Relaxed point defects in LiSiSe2 (P2/m)

Each is one defect in a periodic cell, named by the atoms that it adds and removes. Nearby atoms may have rearranged, and its site needn't be the most stable one. Unless it was free, the lattice is the bulk crystal's, which may come from another functional.

One interstitial Si atom (Li12Se24Si13, charge +3, atomic moments summing to 0.6 μB), loosely relaxed in r2SCAN:
49
Lattice="-6.7616 7.285 -0.035 -2.8777 -7.285 -7.266 -3.8839 -7.285 7.231" pbc="T T T"
Si -9.51 -0.03 -6.184
Se -7.247 -3.737 -5.519
Se -7.319 0.122 -5.369
Se -3.898 -9.127 -5.247
Se -3.9 -5.518 -5.24
Si -6.275 -1.821 -4.627
Li -8.253 -5.547 -3.57
Li -8.4 1.927 -3.498
Li -9.189 -1.753 -3.176
Se -5.72 -5.451 -2.072
Se -5.73 1.819 -2.064
Se -5.683 -9.127 -2.018
Se -5.819 -1.794 -2.049
Se -9.029 -7.303 -1.817
Se -9.108 -3.712 -1.721
Se -2.284 -3.59 -1.684
Se -9.16 0.126 -1.635
Si -6.897 -10.978 -1.238
Si -6.899 -7.299 -1.204
Si -6.97 -3.7 -1.156
Si -6.906 3.649 -1.205
Si -7.007 0.083 -1.146
Li -10.133 -9.23 -0.649
Li -3.334 1.699 -0.301
Li -9.984 -5.478 -0.075
Li -10.153 -1.851 0.047
Li -3.379 -5.391 0.114
Li -3.257 -1.779 0.088
Si -6.541 -11.046 1.046
Si -6.509 -7.192 1.069
Si -6.533 -3.587 1.122
Si -6.534 0.004 1.119
Si -6.619 3.629 1.096
Se -11.227 -3.739 1.736
Se -4.412 -3.591 1.732
Se -4.401 0.109 1.679
Se -4.43 -7.323 1.772
Se -7.709 -9.125 1.95
Se -7.761 -5.435 1.944
Se -7.75 -1.791 1.994
Se -7.733 1.835 2.036
Li -5.215 -5.494 3.537
Li -5.259 -9.139 3.628
Li -5.279 -1.82 3.572
Se -9.532 -1.85 5.174
Se -9.503 1.786 5.2
Se -6.118 -3.747 5.329
Se -6.099 -7.343 5.427
Si -3.983 -7.302 6.035

One interstitial Si atom (Li12Se24Si13, charge -1, atomic moments summing to 0.5 μB), loosely relaxed in r2SCAN:
49
Lattice="-6.7616 7.285 -0.035 -2.8777 -7.285 -7.266 -3.8839 -7.285 7.231" pbc="T T T"
Si -9.37 -0.133 -6.202
Se -7.251 -3.641 -5.686
Se -10.595 -1.914 -5.331
Se -3.91 -5.765 -5.234
Li -8.138 -1.854 -3.657
Li -8.217 1.785 -3.703
Li -7.859 -5.555 -3.44
Se -5.774 1.793 -2.147
Se -5.779 -1.764 -2.033
Se -5.86 -9.235 -1.908
Se -9.152 -7.282 -1.865
Se -5.704 -5.366 -1.916
Se -9.103 0.001 -1.86
Se -9.046 -3.639 -1.817
Se -2.319 -3.646 -1.821
Se -2.232 -0.032 -1.687
Si -6.899 -11.244 -1.331
Si -6.893 -3.637 -1.194
Si -6.988 0.023 -1.21
Si -6.966 3.577 -1.239
Si -7.508 -8.129 -0.637
Li -10.487 -9.067 -0.426
Li -3.618 -5.402 -0.229
Li -10.31 -1.832 -0.2
Li -9.958 -5.419 -0.006
Li -3.355 -1.83 -0.033
Li -3.281 1.782 -0.003
Si -6.703 -11.298 0.964
Si -8.266 -9.619 1.032
Si -6.534 3.591 1.038
Si -6.542 -3.425 1.061
Si -6.581 0.084 1.071
Si -6.6 -7.037 1.209
Se -11.137 -7.335 1.644
Se -4.426 -7.201 1.63
Se -11.384 -3.647 1.648
Se -4.419 -3.552 1.71
Se -4.453 0.049 1.688
Se -7.764 -5.152 1.928
Se -7.77 1.864 1.942
Se -7.779 -1.674 1.978
Se -7.733 -8.3 2.807
Li -5.33 -9.11 3.511
Li -5.216 -5.462 3.473
Li -5.312 -1.787 3.575
Se -9.57 1.605 4.926
Se -9.622 -1.936 5.076
Se -6.163 -3.786 5.309
Si -3.984 -7.381 6.039

One interstitial Si atom (Li12Se24Si13, charge -3, atomic moments summing to 0.5 μB), loosely relaxed in r2SCAN:
49
Lattice="-6.7616 7.285 -0.035 -2.8777 -7.285 -7.266 -3.8839 -7.285 7.231" pbc="T T T"
Si -2.647 -6.489 -6.226
Se -7.332 -3.623 -5.63
Se -4.212 -6.042 -4.697
Li -8.442 -1.737 -3.882
Li -8.43 1.82 -3.644
Li -7.932 -5.566 -3.42
Se -5.773 -9.037 -2.261
Se -5.823 1.789 -2.168
Se -5.846 -1.778 -2.136
Se -9.179 -7.337 -1.761
Se -5.79 -5.352 -1.847
Se -9.119 -3.664 -1.815
Se -2.337 -3.607 -1.816
Se -9.118 0.002 -1.78
Se -2.33 0.008 -1.651
Si -6.606 -11.123 -1.625
Si -6.966 -3.59 -1.205
Si -6.981 -0.007 -1.218
Si -6.986 3.561 -1.194
Si -7.414 -8.248 -0.744
Li -10.331 -1.815 -0.272
Li -3.639 -5.376 -0.24
Li -10.629 -8.94 -0.12
Li -9.855 -5.429 0.151
Li -3.058 -1.812 0.201
Li -2.976 1.8 0.499
Si -6.299 -11.474 0.623
Si -8.045 -9.955 0.746
Si -6.59 -7.158 1.136
Si -6.571 -3.488 1.055
Si -6.58 -0.003 1.065
Si -6.628 3.575 1.078
Se -4.427 -7.2 1.604
Se -11.18 -3.509 1.606
Se -11.263 -7.163 1.705
Se -4.443 -3.576 1.673
Se -4.477 0.022 1.752
Se -7.748 -5.274 1.908
Se -7.785 1.745 1.898
Se -7.782 5.275 1.884
Se -7.764 -1.755 2.041
Se -7.723 -8.561 2.603
Li -5.339 -9.11 3.532
Li -5.206 -5.522 3.459
Li -5.327 -1.777 3.553
Se -9.596 1.499 4.682
Se -9.662 -1.88 5.248
Se -5.962 -3.785 5.279
Si -4.074 -7.265 6.115

One interstitial Se atom (Li12Se25Si12, charge +2), loosely relaxed in r2SCAN:
49
Lattice="-6.7616 7.285 -0.035 -2.8777 -7.285 -7.266 -3.8839 -7.285 7.231" pbc="T T T"
Si -9.504 0.007 -6.251
Se -4.1 -5.47 -5.601
Se -7.321 -3.642 -5.519
Se -3.921 -9.059 -5.247
Li -8.002 -1.817 -3.82
Li -8.211 -5.361 -3.614
Se -2.411 -5.455 -2.935
Se -5.817 -9.028 -2.08
Se -5.778 -5.408 -1.962
Se -5.63 -1.83 -1.972
Se -5.661 1.843 -1.948
Se -9.15 -7.177 -1.846
Se -9.066 -3.423 -1.795
Se -8.983 -0.207 -1.787
Se -2.352 -0.174 -1.763
Se -2.261 -3.456 -1.69
Si -7.04 -10.883 -1.283
Si -7.043 -7.229 -1.182
Si -6.959 -3.586 -1.11
Si -6.775 -0.032 -1.087
Si -6.781 3.737 -1.127
Li -10.32 -5.387 -0.263
Li -10.125 -9.103 -0.154
Li -3.365 1.815 -0.079
Li -10.48 -1.774 -0.025
Li -3.655 -5.347 0.237
Li -3.517 -1.68 0.3
Si -6.713 -10.898 0.99
Si -6.7 -7.254 1.102
Si -6.654 -3.572 1.178
Si -6.611 0.046 1.209
Si -6.565 3.702 1.166
Se -11.235 -7.322 1.509
Se -11.327 -3.572 1.537
Se -4.562 -7.238 1.722
Se -4.537 -3.557 1.834
Se -7.889 -9.102 1.937
Se -4.507 0.094 1.858
Se -7.883 1.896 1.88
Se -7.87 -5.416 2.004
Se -7.884 -1.75 1.993
Li -10.748 -5.447 3.012
Li -5.261 -9.053 3.451
Li -5.433 -5.45 3.582
Li -5.436 -1.738 3.631
Se -2.944 -5.434 5.141
Se -9.578 -1.789 5.079
Se -6.291 -3.641 5.377
Si -4.086 -7.293 6.012

One interstitial Se atom (Li12Se25Si12, charge -2), relaxed in r2SCAN:
49
Lattice="-6.7616 7.285 -0.035 -2.8777 -7.285 -7.266 -3.8839 -7.285 7.231" pbc="T T T"
Si -9.569 -0.18 -6.239
Se -4.207 -5.799 -5.75
Se -7.069 -3.649 -5.407
Se -10.444 -1.955 -5.019
Li -7.843 1.828 -3.908
Li -8.012 -5.433 -3.675
Li -8.084 -1.765 -3.719
Se -2.852 -3.739 -3.564
Se -5.657 -5.41 -2.161
Se -5.813 -9.124 -1.96
Se -9.042 -7.223 -1.957
Se -5.661 -1.75 -2.005
Se -5.784 1.846 -2.031
Se -8.948 -3.588 -1.921
Se -9.042 0.094 -1.809
Si -6.926 -7.177 -1.26
Si -6.856 -3.623 -1.219
Si -6.952 0.023 -1.131
Si -6.857 3.642 -0.952
Si -7.051 -10.95 -0.912
Se -2.25 -3.614 -0.664
Li -10.291 -1.781 -0.372
Li -10.329 -5.475 -0.342
Li -3.27 1.706 -0.206
Li -9.99 -9.021 -0.13
Li -3.592 -1.619 -0.112
Li -3.146 -5.629 0.397
Si -6.666 -7.128 1.016
Si -6.595 -3.59 1.099
Se -11.092 -3.601 1.217
Si -6.536 0.011 1.151
Si -6.316 3.622 1.288
Si -6.608 -10.918 1.42
Se -11.289 -7.274 1.505
Se -8.018 -8.81 1.588
Se -4.547 -7.271 1.712
Se -4.396 -0.009 1.681
Se -4.518 -3.6 1.826
Se -7.855 -5.338 1.929
Se -7.807 -1.773 1.938
Se -7.573 1.81 2.176
Li -5.063 -9.196 3.37
Li -5.367 -5.44 3.623
Li -5.298 -1.861 3.664
Se -9.719 -1.944 5.039
Se -6.242 -7.403 5.233
Se -2.989 -5.506 5.324
Se -6.242 -3.637 5.488
Si -4.169 -7.43 6.017

One interstitial Se atom (Li12Se25Si12, charge -4), loosely relaxed in r2SCAN:
49
Lattice="-6.7616 7.285 -0.035 -2.8777 -7.285 -7.266 -3.8839 -7.285 7.231" pbc="T T T"
Si -9.45 -0.191 -6.153
Se -7.202 -3.655 -5.582
Se -10.566 -2.071 -5.338
Se -3.953 -6.167 -4.843
Li -8.208 -1.802 -3.667
Li -8.326 1.67 -3.705
Li -8.053 -5.313 -3.607
Se -5.672 -9.876 -2.27
Se -5.67 -4.849 -2.234
Se -5.813 1.78 -2.161
Se -5.809 -1.588 -2.02
Se -8.864 -7.06 -1.907
Se -2.327 -3.689 -1.66
Se -9.099 -3.492 -1.678
Se -2.332 -0.122 -1.724
Se -9.146 0.026 -1.729
Si -6.578 -6.955 -1.304
Si -6.949 -11.532 -1.191
Si -6.938 3.538 -1.204
Si -6.958 -3.404 -1.132
Si -7.03 0.116 -1.126
Li -9.45 -9.029 -0.176
Se -6.778 -9.167 -0.074
Li -3.526 -5.439 -0.062
Li -10.176 -5.448 -0.042
Li -10.927 -1.923 0.034
Li -3.335 -1.821 0.013
Li -3.161 1.861 0.028
Si -6.627 -6.661 1.053
Si -6.529 0.113 1.135
Si -6.44 3.522 1.053
Si -7.081 -11.348 1.163
Si -6.565 -3.345 1.161
Se -11.178 -7.427 1.564
Se -4.382 0.077 1.641
Se -4.424 -3.51 1.701
Se -4.479 -7.104 1.763
Se -11.542 -3.873 1.784
Se -7.887 -8.271 2.121
Se -7.719 -1.576 2.102
Se -7.678 1.865 2.073
Se -7.783 -4.949 2.176
Li -5.597 -9.093 3.242
Li -5.336 -5.482 3.582
Li -5.103 -1.799 3.889
Se -9.647 1.331 4.952
Se -9.648 -2.021 5.12
Se -6.207 -3.814 5.335
Si -4.078 -7.534 6.071

One interstitial Se atom (Li12Se25Si12, charge +1, atomic moments summing to 0.7 μB), relaxed in r2SCAN:
49
Lattice="-6.7616 7.285 -0.035 -2.8777 -7.285 -7.266 -3.8839 -7.285 7.231" pbc="T T T"
Si -9.486 0.036 -6.201
Se -7.315 -3.651 -5.576
Se -4.036 -5.453 -5.448
Se -3.902 -9.065 -5.253
Li -7.553 1.841 -3.983
Li -7.939 -1.853 -3.874
Li -8.208 -5.439 -3.668
Se -2.607 -5.378 -2.224
Se -5.82 -9.032 -2.075
Se -5.779 1.85 -2.062
Se -5.887 -5.469 -2.047
Se -5.634 -1.887 -1.979
Se -9.204 -7.265 -1.853
Se -9.109 -3.628 -1.856
Se -8.958 -0.526 -1.853
Se -2.176 -2.976 -1.754
Si -7.007 -10.868 -1.225
Si -7.101 -7.266 -1.196
Si -7.003 -3.642 -1.164
Si -6.847 -0.075 -1.166
Si -6.817 3.795 -1.179
Li -10.206 -9.105 -0.153
Li -10.26 -5.44 -0.152
Li -3.76 -5.359 0.028
Li -10.37 -1.829 -0.041
Li -3.306 1.849 -0.015
Li -3.42 -1.725 0.258
Si -6.675 -10.895 1.06
Si -6.688 -7.254 1.077
Si -6.656 -3.6 1.12
Si -6.61 0.038 1.128
Si -6.571 3.688 1.112
Se -11.216 -7.282 1.587
Se -4.523 -7.228 1.603
Se -11.279 -3.593 1.592
Se -4.522 -3.588 1.743
Se -4.496 0.061 1.779
Se -7.845 1.88 1.886
Se -7.839 -9.083 1.987
Se -7.846 -5.427 1.992
Se -7.848 -1.77 1.972
Li -5.158 -8.979 3.371
Li -5.341 -5.409 3.51
Li -5.415 -1.775 3.582
Se -9.469 -1.718 5.186
Se -9.602 1.913 5.175
Se -6.136 -7.201 5.373
Se -6.243 -3.639 5.396
Si -4.015 -7.21 6.043

One interstitial Se atom (Li12Se25Si12, charge -1, atomic moments summing to 0.6 μB), loosely relaxed in r2SCAN:
49
Lattice="-6.7616 7.285 -0.035 -2.8777 -7.285 -7.266 -3.8839 -7.285 7.231" pbc="T T T"
Si -9.583 -0.192 -6.251
Se -4.314 -5.871 -5.837
Se -7.134 -3.651 -5.423
Se -10.531 -1.981 -5.12
Li -7.55 1.934 -4.078
Se -3.072 -4.34 -3.791
Li -8.172 -1.757 -3.686
Li -8.088 -5.454 -3.641
Se -5.728 -5.443 -2.115
Se -5.694 -1.791 -2.014
Se -5.747 1.819 -2.021
Se -5.781 -9.131 -1.922
Se -9.015 -3.609 -1.887
Se -9.061 -7.263 -1.827
Se -9.048 0.055 -1.79
Si -6.939 -7.222 -1.194
Si -6.917 -3.632 -1.204
Se -2.244 -3.572 -1.089
Si -6.958 -0.008 -1.139
Si -6.826 3.656 -1.026
Si -7.012 -10.965 -0.929
Li -10.306 -5.429 -0.254
Li -10.21 -1.717 -0.273
Li -3.426 1.748 -0.244
Li -3.512 -1.652 -0.011
Li -9.943 -9.066 0.057
Li -3.203 -5.518 0.22
Si -6.562 -7.103 1.065
Si -6.58 -3.574 1.095
Si -6.565 0.004 1.14
Si -6.372 3.606 1.237
Si -6.521 -10.802 1.37
Se -11.03 -3.461 1.4
Se -11.306 -7.271 1.528
Se -4.442 -7.196 1.716
Se -4.443 0.021 1.716
Se -4.481 -3.567 1.769
Se -7.797 -8.83 1.87
Se -7.79 -5.343 1.973
Se -7.8 -1.784 1.958
Se -7.667 1.82 2.075
Li -5.269 -9.085 3.451
Li -5.335 -5.395 3.609
Li -5.303 -1.834 3.661
Se -9.672 -1.918 5.015
Se -6.215 -7.358 5.221
Se -2.937 -5.485 5.358
Se -6.208 -3.617 5.538
Si -4.135 -7.425 6.002

One interstitial Se atom (Li12Se25Si12, charge -3, atomic moments summing to 0.5 μB), relaxed in r2SCAN:
49
Lattice="-6.7616 7.285 -0.035 -2.8777 -7.285 -7.266 -3.8839 -7.285 7.231" pbc="T T T"
Si -9.436 -0.167 -6.243
Se -7.225 -3.643 -5.562
Se -10.581 -1.996 -5.358
Se -3.944 -5.952 -5.119
Li -8.196 -1.814 -3.672
Li -8.292 1.694 -3.724
Li -8.113 -5.331 -3.626
Se -5.642 -9.861 -2.261
Se -5.698 -5.021 -2.146
Se -5.809 1.749 -2.13
Se -5.802 -1.659 -1.999
Se -8.998 -7.094 -1.906
Se -2.326 -0.157 -1.773
Se -9.158 0.004 -1.784
Se -2.332 -3.706 -1.683
Se -9.088 -3.529 -1.679
Si -6.836 -11.561 -1.248
Si -6.947 3.529 -1.208
Si -6.844 -6.886 -1.12
Si -6.959 -3.469 -1.099
Si -7.045 0.071 -1.142
Li -9.519 -9.064 -0.136
Se -6.771 -9.087 -0.056
Li -3.516 -5.416 -0.057
Li -10.163 -5.444 -0.049
Li -10.826 -1.868 0.031
Li -3.339 -1.821 0.009
Li -3.217 1.783 0.032
Si -6.776 -11.294 1.083
Si -6.56 0.109 1.124
Si -6.46 3.563 1.055
Si -6.714 -6.637 1.198
Si -6.571 -3.357 1.197
Se -11.186 -7.392 1.556
Se -4.527 -7.051 1.737
Se -4.432 -3.483 1.743
Se -4.418 0.069 1.655
Se -11.341 -3.815 1.782
Se -7.704 1.887 2.039
Se -7.765 -1.575 2.076
Se -7.896 -8.335 2.19
Se -7.784 -4.922 2.304
Li -5.54 -9.079 3.278
Li -5.324 -5.462 3.602
Li -5.129 -1.836 3.895
Se -9.64 1.306 4.845
Se -9.636 -2.059 5.078
Se -6.138 -3.862 5.444
Si -4.068 -7.557 5.993

Li in place of one Si atom (Li13Se24Si11, charge +1), relaxed in r2SCAN:
48
Lattice="-6.7616 7.285 -0.035 -2.8777 -7.285 -7.266 -3.8839 -7.285 7.231" pbc="T T T"
Se -3.897 -5.89 -6.216
Li -8.856 -0.789 -6.162
Se -7.415 -3.325 -5.481
Se -4.032 -9.259 -5.123
Li -8.15 -5.451 -3.683
Li -8.668 -1.904 -3.464
Li -8.184 1.854 -3.242
Se -5.702 -9.061 -2.252
Se -5.658 -5.463 -2.124
Se -5.753 -1.773 -2.14
Se -5.764 1.984 -1.964
Se -9.011 -7.306 -1.86
Se -2.581 0.019 -1.893
Se -9.031 -3.713 -1.692
Se -2.376 -3.584 -1.66
Se -9.059 0.01 -1.695
Si -6.957 -10.838 -1.478
Si -6.871 -7.301 -1.286
Si -6.85 -3.639 -1.23
Si -6.891 0.027 -1.163
Si -7.042 3.73 -0.977
Li -9.936 -9.194 -0.235
Li -9.602 -5.613 -0.054
Li -3.524 1.915 -0.131
Li -9.767 -1.852 -0.027
Li -3.251 -5.541 0.13
Li -3.183 -1.829 0.269
Si -6.709 -11.13 0.787
Si -6.517 -7.489 0.997
Si -6.448 -3.72 1.047
Si -6.517 -0.057 1.116
Si -6.717 3.635 1.288
Se -11.351 -4.122 1.692
Se -4.357 -3.746 1.741
Se -4.396 0.075 1.729
Se -7.835 -9.322 1.81
Se -4.447 -7.731 1.767
Se -11.03 -6.503 1.888
Se -7.636 -5.588 1.871
Se -7.701 -1.933 1.949
Se -7.753 1.666 2.052
Li -5.366 -5.521 3.494
Li -5.247 -1.801 3.482
Li -5.661 -9.099 3.751
Se -3.019 -5.458 4.995
Se -6.234 -3.595 5.253
Se -9.793 -1.475 5.764
Si -4.458 -6.874 6.122

Li in place of one Si atom (Li13Se24Si11, charge -1), relaxed in r2SCAN:
48
Lattice="-6.7616 7.285 -0.035 -2.8777 -7.285 -7.266 -3.8839 -7.285 7.231" pbc="T T T"
Se -3.785 -5.808 -6.186
Li -8.99 -0.615 -6.016
Se -7.431 -3.701 -5.527
Se -6.873 -0.027 -5.196
Se -4.054 -9.332 -5.125
Li -8.244 -5.45 -3.662
Li -7.966 -1.781 -3.669
Li -7.84 1.724 -3.747
Se -5.763 -8.956 -2.208
Se -5.706 -5.425 -2.055
Se -5.698 -1.781 -2.001
Se -2.507 0.019 -1.878
Se -5.737 1.985 -1.95
Se -9.111 -7.21 -1.821
Se -9.04 -3.607 -1.798
Se -2.327 -3.584 -1.799
Se -9.046 0.05 -1.773
Si -6.979 -10.767 -1.406
Si -6.988 -7.225 -1.232
Si -6.929 -3.609 -1.181
Si -6.923 0.053 -1.167
Si -7.049 3.731 -0.995
Li -10.035 -1.817 -0.053
Li -3.545 1.878 -0.122
Li -3.389 -5.467 -0.013
Li -10.139 -8.966 0.237
Li -3.187 -1.848 0.2
Li -10.025 -5.656 0.287
Si -6.543 -10.991 0.837
Si -6.642 -7.354 1.055
Si -6.558 -3.685 1.095
Si -6.573 -0.049 1.117
Si -6.741 3.576 1.276
Se -11.246 -3.669 1.596
Se -4.532 -7.33 1.722
Se -4.444 -3.66 1.733
Se -7.839 -9.286 1.831
Se -4.458 -0.007 1.751
Se -7.802 -5.496 1.939
Se -7.794 -1.88 1.963
Se -7.851 1.648 2.027
Li -5.53 -9.144 3.503
Li -5.407 -5.424 3.524
Li -5.372 -1.756 3.552
Se -3.024 -5.372 5.013
Se -6.257 -3.523 5.357
Se -9.75 -1.446 5.869
Si -4.402 -6.831 6.164

Li in place of one Si atom (Li13Se24Si11, charge -2, atomic moments summing to 0.5 μB), loosely relaxed in r2SCAN:
48
Lattice="-6.7616 7.285 -0.035 -2.8777 -7.285 -7.266 -3.8839 -7.285 7.231" pbc="T T T"
Se -7.406 -3.716 -5.556
Li -3.221 -7.286 -5.453
Se -4.1 -5.068 -5.101
Li -8.151 -1.76 -3.996
Li -8.179 1.779 -3.951
Li -8.223 -5.492 -3.718
Se -5.768 -1.851 -2.2
Se -5.752 -5.465 -2.105
Se -5.738 1.798 -2.12
Se -5.712 -9.073 -2.014
Se -9.061 -7.296 -1.874
Se -9.06 -0.012 -1.897
Se -9.088 -3.66 -1.817
Se -2.297 -3.643 -1.797
Se -2.096 0.01 -1.526
Si -6.927 -0.035 -1.286
Si -6.957 -7.258 -1.203
Si -6.96 -3.638 -1.249
Si -6.937 3.614 -1.185
Si -6.908 -10.913 -1.122
Li -3.295 -5.455 -0.051
Li -10.246 -5.449 -0.056
Li -10.184 -1.826 -0.122
Li -10.211 -9.109 -0.024
Li -3.025 -1.861 0.136
Li -3.066 1.846 0.161
Si -6.584 -3.653 1.039
Si -6.555 -0.089 1.007
Si -6.604 -7.201 1.075
Si -6.678 3.584 1.117
Si -6.653 -10.844 1.181
Se -11.506 -7.274 1.249
Se -4.479 -7.234 1.706
Se -4.484 -3.659 1.706
Se -11.254 -3.545 1.722
Se -4.455 -0.054 1.699
Se -7.834 -8.946 1.912
Se -7.85 -5.409 1.891
Se -7.806 -1.857 1.89
Se -7.807 1.646 1.856
Se -1.247 -2.214 2.138
Li -5.297 -1.848 3.594
Li -5.207 -9.016 3.742
Li -5.169 -5.515 3.764
Se -9.566 -1.866 5.223
Se -9.548 1.867 5.247
Se -6.144 -3.64 5.459
Si -10.539 -0.005 6.441

Li in place of one Se atom (Li13Se23Si12, charge +1), relaxed in r2SCAN:
48
Lattice="-6.7616 7.285 -0.035 -2.8777 -7.285 -7.266 -3.8839 -7.285 7.231" pbc="T T T"
Si -9.105 0.003 -5.995
Se -7.286 -3.388 -5.611
Se -3.968 -5.534 -5.411
Se -3.871 -9.089 -5.349
Li -8.199 -5.467 -3.696
Li -8.497 -1.883 -3.675
Li -2.415 -5.361 -3.363
Se -5.759 -9.119 -2.09
Se -5.766 -5.509 -2.06
Se -5.783 1.766 -2.134
Se -5.718 -1.835 -2.014
Se -9.044 -3.621 -1.906
Se -9.103 -0.05 -1.804
Se -9.109 -7.319 -1.739
Se -2.352 -3.582 -1.66
Se -2.213 -0.006 -1.62
Si -6.954 -10.958 -1.249
Si -6.96 -7.329 -1.165
Si -6.939 -3.669 -1.201
Si -6.963 -0.028 -1.192
Si -6.946 3.616 -1.22
Li -10.338 -5.313 -0.618
Li -10.263 -9.313 -0.48
Li -10.094 -1.896 -0.044
Li -3.266 1.84 0.03
Li -3.355 -5.487 0.079
Li -3.32 -1.769 0.104
Si -6.613 -11.023 1.044
Si -6.529 -7.371 1.109
Si -6.591 -3.665 1.093
Si -6.595 0.008 1.094
Si -6.547 3.677 1.063
Se -11.212 -3.947 1.579
Se -4.41 -7.416 1.738
Se -4.474 -3.672 1.724
Se -4.481 0.058 1.741
Se -7.821 -1.841 1.922
Se -7.701 -9.184 2.019
Se -7.724 -5.55 2.02
Se -7.748 1.852 1.968
Li -10.438 -6.183 2.482
Li -5.265 -5.577 3.605
Li -5.298 -1.84 3.561
Li -5.388 -9.045 3.724
Se -9.631 -1.859 5.131
Se -9.621 1.795 5.123
Se -6.178 -3.724 5.324
Si -3.967 -7.314 6.245

Li in place of one Se atom (Li13Se23Si12, charge +3), relaxed in r2SCAN:
48
Lattice="-6.7616 7.285 -0.035 -2.8777 -7.285 -7.266 -3.8839 -7.285 7.231" pbc="T T T"
Si -9.383 0.319 -6.064
Se -7.306 -3.496 -5.58
Se -7.272 0.092 -5.407
Se -3.862 -8.869 -5.233
Li -5.938 -5.357 -4.525
Li -8.232 -1.718 -3.617
Li -8.048 1.904 -3.632
Li -8.839 -5.619 -3.443
Se -5.772 -9.274 -2.128
Se -5.771 -1.771 -2.082
Se -5.82 1.95 -2.061
Se -5.7 -5.531 -1.994
Se -9.107 0.193 -1.858
Se -9.055 -7.637 -1.817
Se -9.062 -3.676 -1.806
Se -2.267 -3.044 -1.811
Si -6.743 -11.17 -1.154
Si -6.926 -7.442 -1.206
Si -6.929 -3.631 -1.205
Si -6.987 0.056 -1.22
Si -6.935 3.841 -1.156
Li -10.173 -1.824 -0.294
Li -3.475 -5.435 -0.081
Li -4.017 1.935 -0.127
Li -9.908 -5.524 0.076
Li -10.132 -8.95 0.175
Li -3.256 -1.795 0.297
Si -6.527 -7.428 1.068
Si -6.534 -3.685 1.077
Si -6.624 0.047 1.069
Si -6.595 3.796 1.133
Si -6.505 -11.233 1.154
Se -4.358 -7.424 1.545
Se -11.13 -3.73 1.661
Se -4.388 -3.659 1.674
Se -4.457 0.066 1.681
Se -7.717 -9.327 1.929
Se -7.701 -5.568 1.933
Se -7.805 1.919 1.919
Se -7.731 -1.833 1.959
Li -5.058 -9.169 3.324
Li -4.777 -5.599 3.26
Li -5.199 -1.826 3.401
Se -9.338 1.76 5.095
Se -9.456 -1.756 5.231
Se -5.987 -6.984 5.403
Se -6.034 -4.426 5.398
Si -3.774 -7.203 6.159

Li in place of one Se atom (Li13Se23Si12, charge -1), relaxed in r2SCAN:
48
Lattice="-6.7616 7.285 -0.035 -2.8777 -7.285 -7.266 -3.8839 -7.285 7.231" pbc="T T T"
Si -3.001 -7.207 -5.844
Se -7.236 -3.696 -5.585
Se -7.476 -0.029 -5.576
Se -10.665 -2.079 -5.273
Li -4.624 -5.435 -4.707
Li -7.957 1.837 -3.865
Li -8.209 -1.82 -3.779
Li -8.223 -5.477 -3.705
Se -5.62 -5.456 -2.129
Se -5.676 -1.821 -2.141
Se -5.691 1.816 -2.142
Se -5.709 -9.154 -1.959
Se -8.994 -7.258 -1.882
Se -9.003 -3.65 -1.874
Se -2.237 -3.672 -1.776
Se -9.009 -0.014 -1.81
Si -6.884 -3.622 -1.269
Si -6.885 -7.274 -1.222
Si -6.879 -0.018 -1.242
Si -6.875 3.634 -1.193
Si -6.998 -10.922 -0.951
Li -3.564 1.824 -0.41
Li -10.16 -9.037 -0.057
Li -10.25 -1.848 -0.078
Li -10.374 -5.451 -0.011
Li -3.268 -5.478 -0.007
Li -3.215 -1.857 -0.025
Si -6.521 -3.624 1.026
Si -6.476 -0.043 1.045
Si -6.559 -7.171 1.065
Si -6.51 3.543 1.087
Si -6.859 -10.972 1.386
Se -4.431 -7.23 1.699
Se -11.334 -3.573 1.666
Se -4.408 -3.632 1.673
Se -4.343 -0.017 1.664
Se -7.842 -8.847 1.926
Se -7.783 -5.358 1.888
Se -7.72 -1.819 1.899
Se -7.703 1.712 1.944
Li -5.274 -9.065 3.546
Li -5.226 -1.867 3.615
Li -5.203 -5.449 3.677
Se -9.595 -1.769 5.281
Se -6.182 -7.315 5.423
Se -6.181 -3.601 5.435
Se -9.655 1.822 5.372
Si -4.124 -7.291 6.31

Li in place of one Se atom (Li13Se23Si12, charge -3), loosely relaxed in r2SCAN:
48
Lattice="-6.7616 7.285 -0.035 -2.8777 -7.285 -7.266 -3.8839 -7.285 7.231" pbc="T T T"
Si -2.975 -7.18 -5.968
Se -7.467 0.013 -5.608
Se -7.197 -3.613 -5.512
Se -10.628 -1.973 -5.182
Li -4.933 -5.525 -4.97
Li -8.034 1.785 -3.749
Li -8.183 -1.763 -3.612
Li -8.001 -5.311 -3.472
Se -5.139 -6.241 -2.615
Se -5.684 -1.773 -2.102
Se -5.692 1.848 -2.022
Se -5.749 -9.42 -1.856
Se -8.851 -7.228 -1.943
Se -2.25 -3.639 -1.71
Se -9.129 -3.539 -1.744
Se -8.934 0.02 -1.738
Si -6.683 -7.315 -1.413
Si -6.892 -3.669 -1.216
Si -6.818 -0.054 -1.13
Si -6.886 3.65 -1.123
Si -7.056 -11.068 -0.862
Li -3.604 1.787 -0.44
Li -3.635 -5.495 -0.349
Li -10.402 -1.868 -0.158
Li -3.363 -1.848 -0.055
Li -9.954 -8.967 0
Li -10.251 -5.357 -0.027
Si -6.544 -7.089 0.906
Si -6.589 -3.441 1.039
Si -6.437 0.024 1.161
Si -6.479 3.642 1.165
Si -6.998 -11.037 1.489
Se -4.43 -7.216 1.625
Se -4.252 0.045 1.614
Se -11.462 -3.617 1.745
Se -4.445 -3.612 1.687
Se -7.868 -8.764 1.779
Se -7.768 -5.319 1.857
Se -7.617 1.815 2.037
Se -7.609 -1.652 2.253
Li -5.316 -9.035 3.484
Li -5.269 -5.421 3.59
Li -5.251 -1.906 3.662
Se -9.634 -1.83 5.174
Se -6.197 -7.321 5.353
Se -9.697 1.746 5.354
Se -6.237 -3.629 5.5
Si -4.123 -7.373 6.217
